Relaxed structures from a DFT study of the reaction O-H* + O-Hf(NEtMe)3* → (O)2Hf(NEtMe)2* + HNEtMe (later ligand exchange; following O-H* + Hf(NEtMe)4 → O-Hf(NEtMe)3* + HNEtMe; the grafted Hf is bonded to one O and one OH of the surface) on α-cristobalite SiO2(101) with 4.9 single silanols per nm²

They can include metastable forms and reference structures, such as a clean host or a free molecule. Learned potentials proposed many of the starting structures, and made any amorphous part.

A slab (C6H30HfN2O64Si32), relaxed in r2SCAN+rVV10 with the first 40 atoms held:
135
Lattice="12.8567 0 0 -2.0524 12.6918 0 0 0 25" pbc="T T F"
H 7.08 2.814 6
H 3.353 5.987 6
H -0.375 9.16 6
H 8.755 12.333 6
H 1.73 0.184 6.474
H 10.859 3.357 6.474
H 7.132 6.53 6.474
H 3.405 9.703 6.474
O 5.86 1.102 7.332
O 2.133 4.275 7.332
O 11.262 7.448 7.332
O 7.535 10.621 7.332
Si 6.589 2.542 7.355
Si 2.862 5.715 7.355
Si -0.866 8.888 7.355
Si 8.264 12.061 7.355
Si 2.254 0.295 7.843
O 9.267 0.518 7.774
Si 11.383 3.467 7.843
O 5.539 3.691 7.774
Si 7.656 6.64 7.843
O 1.812 6.864 7.774
Si 3.929 9.813 7.843
O 10.941 10.037 7.774
O 0 2.816 7.898
O 9.129 5.989 7.898
O 5.402 9.162 7.898
O 1.675 12.335 7.898
Si 5.232 0.017 8.345
O 2.383 1.84 8.29
Si 1.505 3.19 8.345
O 11.512 5.013 8.29
Si 10.634 6.363 8.345
O 7.785 8.186 8.29
Si 6.907 9.536 8.345
O 4.058 11.358 8.29
O 7.806 2.577 8.414
O 4.078 5.75 8.414
O 0.351 8.923 8.414
O 9.481 12.096 8.414
Si 10.774 11.239 8.845
Si 9.105 1.719 8.852
O 10.408 2.674 8.864
Si 5.381 4.895 8.85
O 6.682 5.85 8.863
Si 1.65 8.068 8.86
O 2.955 9.019 8.862
O -0.774 12.187 8.867
O 5.28 0.614 9.842
O 1.513 3.779 9.848
O 10.673 7.01 9.82
O 6.931 10.182 9.821
O 8.906 1.152 10.35
O 10.509 10.668 10.329
O 5.208 4.333 10.354
O 1.458 7.537 10.376
O 9.255 5.293 11.203
O 5.451 8.523 11.213
Si 4.599 0.387 11.284
Si 0.881 3.541 11.312
Si 10.003 6.728 11.253
Si 6.253 9.93 11.256
O 1.714 11.689 11.28
O 0.078 2.135 11.355
O 3.627 1.646 11.569
O -0.124 4.767 11.634
O 8.944 7.898 11.591
O 5.245 11.14 11.602
Si 9.396 1.339 11.882
Si 5.694 4.562 11.883
Si 1.917 7.738 11.921
Si 11.026 10.812 11.85
O -0.364 10.162 11.971
O 10.854 0.687 12.096
O 7.165 3.952 12.134
O 3.392 7.126 12.15
O 9.536 2.901 12.28
O 5.787 6.129 12.262
O -1.688 12.357 12.313
O 5.727 0.361 12.449
Si 12.391 1.055 12.444
O 2.06 3.572 12.419
Si 8.721 4.289 12.364
O 11.154 6.754 12.39
Si 4.941 7.5 12.368
O 2.01 9.293 12.363
O 7.412 9.906 12.384
Si 1.123 10.649 12.387
Si 3.415 2.746 12.746
Si 8.718 9.024 12.734
O 8.32 0.598 12.831
O 4.651 3.783 12.834
Si -0.376 5.903 12.759
O 9.997 10.01 12.81
Si 5.043 12.237 12.782
O 0.878 6.916 12.854
O 8.955 5.008 13.812
O 5.155 8.208 13.823
O 1.124 11.371 13.825
O -0.268 1.667 13.928
O 3.267 1.965 14.143
H 9.864 4.975 14.144
O -0.731 5.188 14.183
H 8.673 7.381 14.248
H 6.065 8.225 14.151
O 8.388 8.298 14.155
H 4.767 10.562 14.225
O 4.925 11.513 14.225
H -0.33 4.329 14.354
H 0.274 1.153 14.588
H 10.899 10.956 14.811
H 6.071 1.814 14.882
Hf 3.109 0.243 15.017
H -0.632 10.372 15.82
C -1.629 10.822 15.84
N 1.28 0.447 15.978
C 5.984 2.027 15.95
H 5.157 2.728 16.083
H 1.925 2.437 16.332
H 6.902 2.524 16.266
H 10.553 10.105 16.309
N 4.559 0.054 16.385
H 6.629 0.084 16.594
C -1.643 12.138 16.588
H 10.185 12.528 16.62
C 5.774 0.757 16.751
C 1.248 1.69 16.757
H 0.24 2.127 16.753
H 1.467 10.938 16.752
H 3.224 10.807 16.852
C 2.376 11.47 17.069
H -1.345 11.981 17.637
H 5.749 0.993 17.826
H 1.538 1.522 17.803
H 2.303 11.594 18.158

A slab (C6H30HfN2O64Si32), relaxed in r2SCAN+rVV10 with the first 40 atoms held:
135
Lattice="12.8567 0 0 -2.0524 12.6918 0 0 0 25" pbc="T T F"
H 7.08 2.814 6
H 3.353 5.987 6
H -0.375 9.16 6
H 8.755 12.333 6
H 1.73 0.184 6.474
H 10.859 3.357 6.474
H 7.132 6.53 6.474
H 3.405 9.703 6.474
O 5.86 1.102 7.332
O 2.133 4.275 7.332
O 11.262 7.448 7.332
O 7.535 10.621 7.332
Si 6.589 2.542 7.355
Si 2.862 5.715 7.355
Si -0.866 8.888 7.355
Si 8.264 12.061 7.355
Si 2.254 0.295 7.843
O 9.267 0.518 7.774
Si 11.383 3.467 7.843
O 5.539 3.691 7.774
Si 7.656 6.64 7.843
O 1.812 6.864 7.774
Si 3.929 9.813 7.843
O 10.941 10.037 7.774
O 0 2.816 7.898
O 9.129 5.989 7.898
O 5.402 9.162 7.898
O 1.675 12.335 7.898
Si 5.232 0.017 8.345
O 2.383 1.84 8.29
Si 1.505 3.19 8.345
O 11.512 5.013 8.29
Si 10.634 6.363 8.345
O 7.785 8.186 8.29
Si 6.907 9.536 8.345
O 4.058 11.358 8.29
O 7.806 2.577 8.414
O 4.078 5.75 8.414
O 0.351 8.923 8.414
O 9.481 12.096 8.414
Si 10.773 11.239 8.847
Si 9.105 1.719 8.85
O 10.408 2.674 8.863
Si 5.38 4.894 8.851
O 6.681 5.85 8.863
Si 1.65 8.067 8.858
O 2.954 9.019 8.863
O -0.773 12.186 8.867
O 5.28 0.623 9.84
O 1.528 3.791 9.841
O 10.673 7.006 9.822
O 6.93 10.18 9.822
O 8.903 1.149 10.346
O 10.502 10.672 10.334
O 5.206 4.33 10.354
O 1.458 7.522 10.369
O 9.246 5.301 11.211
O 5.475 8.511 11.226
Si 4.607 0.378 11.282
O 0.085 2.128 11.3
Si 0.886 3.535 11.297
Si 10.01 6.728 11.26
Si 6.266 9.924 11.265
O 1.739 11.669 11.254
O 3.617 1.617 11.593
O -0.126 4.753 11.624
O 8.967 7.91 11.606
O 5.252 11.126 11.62
Si 9.401 1.339 11.875
Si 5.691 4.547 11.885
Si 1.924 7.716 11.912
Si 11.032 10.82 11.85
O -0.358 10.164 11.951
O 10.862 0.688 12.078
O 7.165 3.937 12.13
O 3.403 7.111 12.136
O 9.542 2.901 12.27
O 5.791 6.112 12.272
O 2.015 9.271 12.346
O -1.675 12.368 12.304
O 5.735 0.354 12.448
Si 12.4 1.066 12.407
O 2.055 3.556 12.415
Si 8.718 4.284 12.364
O 11.165 6.741 12.393
Si 4.949 7.485 12.372
O 7.433 9.914 12.385
Si 1.138 10.631 12.355
Si 8.739 9.036 12.747
O 8.331 0.596 12.829
Si 3.406 2.731 12.761
O 4.648 3.763 12.833
Si -0.369 5.883 12.757
O 0.89 6.893 12.849
O 10.018 10.024 12.833
Si 5.052 12.236 12.788
O 8.948 4.993 13.818
O 5.149 8.19 13.83
O 1.149 11.349 13.795
O -0.249 1.713 13.876
O 3.246 1.967 14.167
H 9.856 4.956 14.151
O -0.716 5.16 14.178
H 6.056 8.216 14.163
O 8.404 8.313 14.169
O 4.935 11.532 14.242
H -0.34 4.284 14.322
H 8.689 7.396 14.265
H 4.753 10.586 14.253
H 0.317 1.19 14.511
H -1.522 11.129 14.943
Hf 3.091 0.208 14.986
H 5.99 1.874 15.1
H 10.048 12.131 15.589
N 1.183 0.229 15.78
C -1.785 11.775 15.785
C 5.824 2.044 16.167
H 4.96 2.703 16.27
N 2.412 12.687 16.43
H 6.697 2.566 16.561
H 1.491 10.788 16.583
H 1.516 2.099 16.687
H 6.514 0.105 16.775
C 0.905 1.203 16.835
H -0.146 1.52 16.804
H 3.235 10.778 16.835
C 5.621 0.733 16.903
H 10.415 10.088 16.951
C 2.322 11.36 17.019
C 11.072 10.952 17.067
H -0.782 10.588 17.302
H 1.114 0.82 17.839
H 10.712 11.528 17.92
H 5.521 0.923 17.983
H 2.15 11.401 18.103

A slab (C6H30HfN2O64Si32), relaxed in r2SCAN+rVV10 with the first 40 atoms held:
135
Lattice="12.8567 0 0 -2.0524 12.6918 0 0 0 25" pbc="T T F"
H 7.08 2.814 6
H 3.353 5.987 6
H -0.375 9.16 6
H 8.755 12.333 6
H 1.73 0.184 6.474
H 10.859 3.357 6.474
H 7.132 6.53 6.474
H 3.405 9.703 6.474
O 5.86 1.102 7.332
O 2.133 4.275 7.332
O 11.262 7.448 7.332
O 7.535 10.621 7.332
Si 6.589 2.542 7.355
Si 2.862 5.715 7.355
Si -0.866 8.888 7.355
Si 8.264 12.061 7.355
Si 2.254 0.295 7.843
O 9.267 0.518 7.774
Si 11.383 3.467 7.843
O 5.539 3.691 7.774
Si 7.656 6.64 7.843
O 1.812 6.864 7.774
Si 3.929 9.813 7.843
O 10.941 10.037 7.774
O 0 2.816 7.898
O 9.129 5.989 7.898
O 5.402 9.162 7.898
O 1.675 12.335 7.898
Si 5.232 0.017 8.345
O 2.383 1.84 8.29
Si 1.505 3.19 8.345
O 11.512 5.013 8.29
Si 10.634 6.363 8.345
O 7.785 8.186 8.29
Si 6.907 9.536 8.345
O 4.058 11.358 8.29
O 7.806 2.577 8.414
O 4.078 5.75 8.414
O 0.351 8.923 8.414
O 9.481 12.096 8.414
Si 9.105 1.72 8.849
Si 10.773 11.239 8.847
O 10.408 2.674 8.864
Si 5.38 4.894 8.851
O 6.681 5.849 8.863
Si 1.65 8.067 8.859
O 2.954 9.019 8.863
O -0.773 12.185 8.867
O 5.275 0.622 9.842
O 1.536 3.789 9.842
O 10.674 7.005 9.823
O 6.935 10.178 9.823
O 8.897 1.148 10.343
O 10.497 10.674 10.334
O 5.202 4.33 10.354
O 1.459 7.526 10.373
O 9.248 5.295 11.206
O 5.477 8.502 11.219
Si 4.607 0.37 11.285
O 0.089 2.117 11.283
Si 0.893 3.523 11.297
Si 10.013 6.72 11.26
Si 6.268 9.915 11.262
O 1.743 11.658 11.253
O 3.613 1.601 11.61
O -0.121 4.74 11.623
O 8.971 7.902 11.609
O 5.253 11.117 11.616
Si 9.398 1.334 11.87
Si 5.687 4.54 11.885
Si 1.921 7.712 11.917
O -0.364 10.164 11.946
Si 11.026 10.821 11.851
O 10.86 0.683 12.062
O 7.163 3.934 12.123
O 3.402 7.117 12.144
O 9.539 2.895 12.27
O 5.786 6.105 12.278
O -1.68 12.367 12.311
O 5.737 0.344 12.447
Si 12.395 1.068 12.399
O 2.055 3.537 12.422
Si 8.716 4.279 12.359
O 11.168 6.728 12.392
Si 4.951 7.483 12.371
O 2.003 9.266 12.364
O 7.43 9.904 12.387
Si 1.13 10.627 12.352
Si 8.739 9.03 12.748
O 8.332 0.585 12.823
Si 3.407 2.715 12.78
O 4.647 3.753 12.832
Si -0.367 5.867 12.757
O 0.89 6.881 12.85
O 10.015 10.021 12.834
Si 5.053 12.227 12.784
O 8.945 4.991 13.812
O 5.166 8.197 13.826
O 1.132 11.355 13.791
O -0.265 1.73 13.86
H 9.851 4.948 14.149
O 3.261 1.962 14.192
O -0.711 5.139 14.175
H 6.075 8.192 14.159
O 8.405 8.307 14.171
H 4.88 10.548 14.236
O 4.919 11.512 14.232
H -0.362 4.248 14.298
H 8.692 7.39 14.266
H 0.302 1.209 14.505
H -1.559 11.172 14.912
Hf 3.066 0.187 14.998
H 2.812 10.29 15.457
H 10.014 12.142 15.606
N 1.137 0.28 15.739
C -1.807 11.807 15.767
N 4.343 0.097 16.547
C 2.617 10.333 16.529
H 1.466 2.143 16.659
H 4.158 2.194 16.736
H 1.552 10.137 16.687
C 0.874 1.236 16.814
H -0.183 1.537 16.816
H 10.493 10.087 16.936
H 3.173 9.523 17.003
C -1.742 10.976 17.042
H 4.103 11.825 16.957
H 5.765 1.565 17.098
C 3.026 11.671 17.116
C 4.692 1.355 17.192
H -0.718 10.655 17.248
H 1.118 0.843 17.807
H 10.754 11.531 17.909
H 2.867 11.657 18.205
H 4.442 1.338 18.262

A slab (C6H30HfN2O64Si32), relaxed in r2SCAN+rVV10 with the first 40 atoms held:
135
Lattice="12.8567 0 0 -2.0524 12.6918 0 0 0 25" pbc="T T F"
H 7.08 2.814 6
H 3.353 5.987 6
H -0.375 9.16 6
H 8.755 12.333 6
H 1.73 0.184 6.474
H 10.859 3.357 6.474
H 7.132 6.53 6.474
H 3.405 9.703 6.474
O 5.86 1.102 7.332
O 2.133 4.275 7.332
O 11.262 7.448 7.332
O 7.535 10.621 7.332
Si 6.589 2.542 7.355
Si 2.862 5.715 7.355
Si -0.866 8.888 7.355
Si 8.264 12.061 7.355
Si 2.254 0.294 7.843
O 9.266 0.518 7.774
Si 11.383 3.467 7.843
O 5.539 3.691 7.774
Si 7.656 6.64 7.843
O 1.812 6.864 7.774
Si 3.929 9.813 7.843
O 10.942 10.037 7.774
O 0 2.816 7.898
O 9.129 5.989 7.898
O 5.402 9.162 7.898
O 1.675 12.335 7.898
Si 5.232 0.017 8.345
O 2.383 1.84 8.29
Si 1.505 3.19 8.345
O 11.512 5.013 8.29
Si 10.634 6.363 8.345
O 7.785 8.186 8.29
Si 6.907 9.536 8.345
O 4.058 11.358 8.29
O 7.806 2.577 8.414
O 4.078 5.75 8.414
O 0.351 8.923 8.414
O 9.48 12.096 8.414
Si 9.102 1.72 8.846
O 10.409 2.671 8.865
Si 5.379 4.893 8.854
O 6.681 5.849 8.863
Si 1.65 8.067 8.858
O 2.955 9.018 8.863
Si 10.776 11.239 8.85
O -0.775 12.19 8.866
O 5.281 0.62 9.842
O 1.533 3.796 9.841
O 10.663 7.004 9.824
O 6.944 10.178 9.82
O 8.869 1.147 10.335
O 10.535 10.68 10.347
O 5.203 4.334 10.359
O 1.452 7.523 10.368
O 9.224 5.318 11.227
O 5.469 8.511 11.214
O 1.713 11.68 11.244
Si 4.592 0.381 11.278
O 0.05 2.162 11.28
Si 0.885 3.554 11.296
Si 9.998 6.74 11.264
Si 6.257 9.926 11.251
O 3.616 1.631 11.58
O -0.115 4.782 11.619
O 8.969 7.936 11.608
O 5.24 11.136 11.569
Si 9.363 1.339 11.86
Si 5.67 4.546 11.897
Si 1.918 7.731 11.909
Si 11.03 10.85 11.876
O 10.825 0.676 12.038
O 7.146 3.942 12.149
O 3.394 7.122 12.136
O -0.361 10.217 12.05
O 9.518 2.899 12.254
O 5.774 6.114 12.282
O 2.015 9.286 12.33
O -1.713 12.41 12.312
Si 12.349 1.097 12.36
O 2.035 3.534 12.428
Si 8.701 4.287 12.372
O 11.155 6.753 12.394
Si 4.941 7.493 12.367
O 7.41 9.926 12.385
Si 1.161 10.66 12.391
O 5.714 0.338 12.456
Si 8.726 9.062 12.747
O 8.305 0.592 12.822
Si 3.39 2.71 12.78
O 4.622 3.763 12.839
Si -0.372 5.905 12.756
O 9.993 10.064 12.842
Si 5.036 12.217 12.763
O 0.881 6.92 12.853
O 12.513 1.833 13.807
O 8.949 4.973 13.833
O 5.148 8.218 13.817
O 1.282 11.374 13.82
H 9.864 4.946 14.149
O 3.248 1.928 14.17
O -0.722 5.177 14.174
H 6.053 8.214 14.159
O 8.386 8.343 14.17
H 4.842 10.496 14.164
O 4.948 11.455 14.187
H -0.313 4.318 14.329
H 8.714 7.445 14.298
H 12.565 1.281 14.593
H -1.356 12.081 14.748
Hf 3.446 0.197 15.088
H 5.507 2.333 15.634
H 6.935 1.298 15.811
H -0.76 9.952 15.85
H 10.344 10.178 15.775
H 2.834 10.328 15.818
C -1.377 12.02 15.843
N 5.092 0.354 16.231
C 5.946 1.531 16.23
C -1.591 10.557 16.22
H 10.606 12.608 16.183
N -0.153 12.615 16.365
H 4.651 11.798 16.697
C 2.829 10.669 16.858
C 3.612 11.962 17.013
H 6.099 1.912 17.249
H 1.788 10.789 17.176
H -1.659 10.426 17.301
H 3.266 9.876 17.464
C 1.876 0.13 17.8
H 2.805 0.6 18.124
H 1.044 0.786 18.094
H 3.644 12.254 18.075
H -0.286 11.884 18.36
